Relaxed crystal structures

CaLa4Si3O13 (P63), relaxed in r2SCAN:
{"group": "P6_3", "cell": {"a": 9.653, "c": 7.143}, "sites": [["Ca", "2b", "1/3", "2/3", 0.0074], ["La", "2b", "1/3", "2/3", 0.5063], ["La", "6c", 0.0141, 0.769, 0.2539], ["Si", "6c", 0.0301, 0.6268, 0.7524], ["O", "2a", 0, 0, 0.212], ["O", "6c", 0.0713, 0.7541, 0.9237], ["O", "6c", 0.1023, 0.7379, 0.5648], ["O", "6c", 0.1285, 0.5314, 0.7724], ["O", "6c", 0.1619, 0.4906, 0.2421]]}

SrNd4Si3O13 (P63), relaxed in r2SCAN:
{"group": "P6_3", "cell": {"a": 9.585, "c": 7.129}, "sites": [["Sr", "2b", "1/3", "2/3", -0.0002], ["Nd", "2b", "1/3", "2/3", 0.4994], ["Nd", "6c", 0.0117, 0.244, 0.7523], ["Si", "6c", 0.0298, 0.3984, 0.2499], ["O", "2a", 0, 0, 0.2551], ["O", "6c", 0.0896, 0.3407, 0.4343], ["O", "6c", 0.0939, 0.3409, 0.0699], ["O", "6c", 0.1213, 0.5941, 0.2607], ["O", "6c", 0.1645, 0.6846, 0.7402]]}

La4MgSi3O13 (P63), relaxed in r2SCAN:
{"group": "P6_3", "cell": {"a": 9.562, "c": 6.988}, "sites": [["Mg", "2b", "1/3", "2/3", 0.0159], ["La", "2b", "1/3", "2/3", 0.511], ["La", "6c", 0.0151, 0.771, 0.2575], ["Si", "6c", 0.0284, 0.6224, 0.7542], ["O", "2a", 0, 0, 0.1838], ["O", "6c", 0.0488, 0.7562, 0.9147], ["O", "6c", 0.1117, 0.7317, 0.5629], ["O", "6c", 0.1349, 0.5377, 0.8039], ["O", "6c", 0.163, 0.5016, 0.2244]]}

CaSc4Si3O13 (P63), relaxed in r2SCAN:
{"group": "P6_3", "cell": {"a": 9.32, "c": 6.222}, "sites": [["Ca", "2b", "1/3", "2/3", 0.0061], ["Sc", "2b", "1/3", "2/3", 0.4971], ["Sc", "6c", -0.0264, 0.7629, 0.2509], ["Si", "6c", 0.0243, 0.6222, 0.7554], ["O", "2a", 0, 0, 0.2581], ["O", "6c", 0.0884, 0.7541, 0.957], ["O", "6c", 0.0732, 0.7541, 0.5547], ["O", "6c", 0.1331, 0.5297, 0.733], ["O", "6c", 0.1667, 0.5072, 0.2754]]}

CaY4Ge3O13 (P63), relaxed in r2SCAN:
{"group": "P6_3", "cell": {"a": 9.631, "c": 6.817}, "sites": [["Ca", "2b", "1/3", "2/3", 0.0055], ["Y", "2b", "1/3", "2/3", 0.5007], ["Y", "6c", -0.0048, 0.7669, 0.252], ["Ge", "6c", 0.0243, 0.625, 0.7544], ["O", "2a", 0, 0, 0.2504], ["O", "6c", 0.0936, 0.7615, 0.9504], ["O", "6c", 0.091, 0.758, 0.5543], ["O", "6c", 0.1324, 0.523, 0.7425], ["O", "6c", 0.1807, 0.4949, 0.2608]]}

CaY4Si3O13 (P63), relaxed in r2SCAN:
{"group": "P6_3", "cell": {"a": 9.346, "c": 6.789}, "sites": [["Ca", "2b", "1/3", "2/3", 0.0048], ["Y", "2b", "1/3", "2/3", 0.5014], ["Y", "6c", 0.0031, 0.7661, 0.2513], ["Si", "6c", 0.0273, 0.6288, 0.7535], ["O", "2a", 0, 0, 0.2487], ["O", "6c", 0.0914, 0.7547, 0.9406], ["O", "6c", 0.0893, 0.751, 0.5622], ["O", "6c", 0.1255, 0.5261, 0.7444], ["O", "6c", 0.1705, 0.4865, 0.2603]]}

CaSc4Ge3O13 (P63), relaxed in r2SCAN:
{"group": "P6_3", "cell": {"a": 9.727, "c": 6.161}, "sites": [["Ca", "2b", "1/3", "2/3", 0.0064], ["Sc", "2b", "1/3", "2/3", 0.4991], ["Sc", "6c", -0.0333, 0.7695, 0.2519], ["Ge", "6c", 0.0243, 0.6198, 0.7562], ["O", "2a", 0, 0, 0.257], ["O", "6c", 0.0859, 0.7628, 0.9685], ["O", "6c", 0.0747, 0.7624, 0.5444], ["O", "6c", 0.1436, 0.532, 0.7344], ["O", "6c", 0.1682, 0.5235, 0.2751]]}
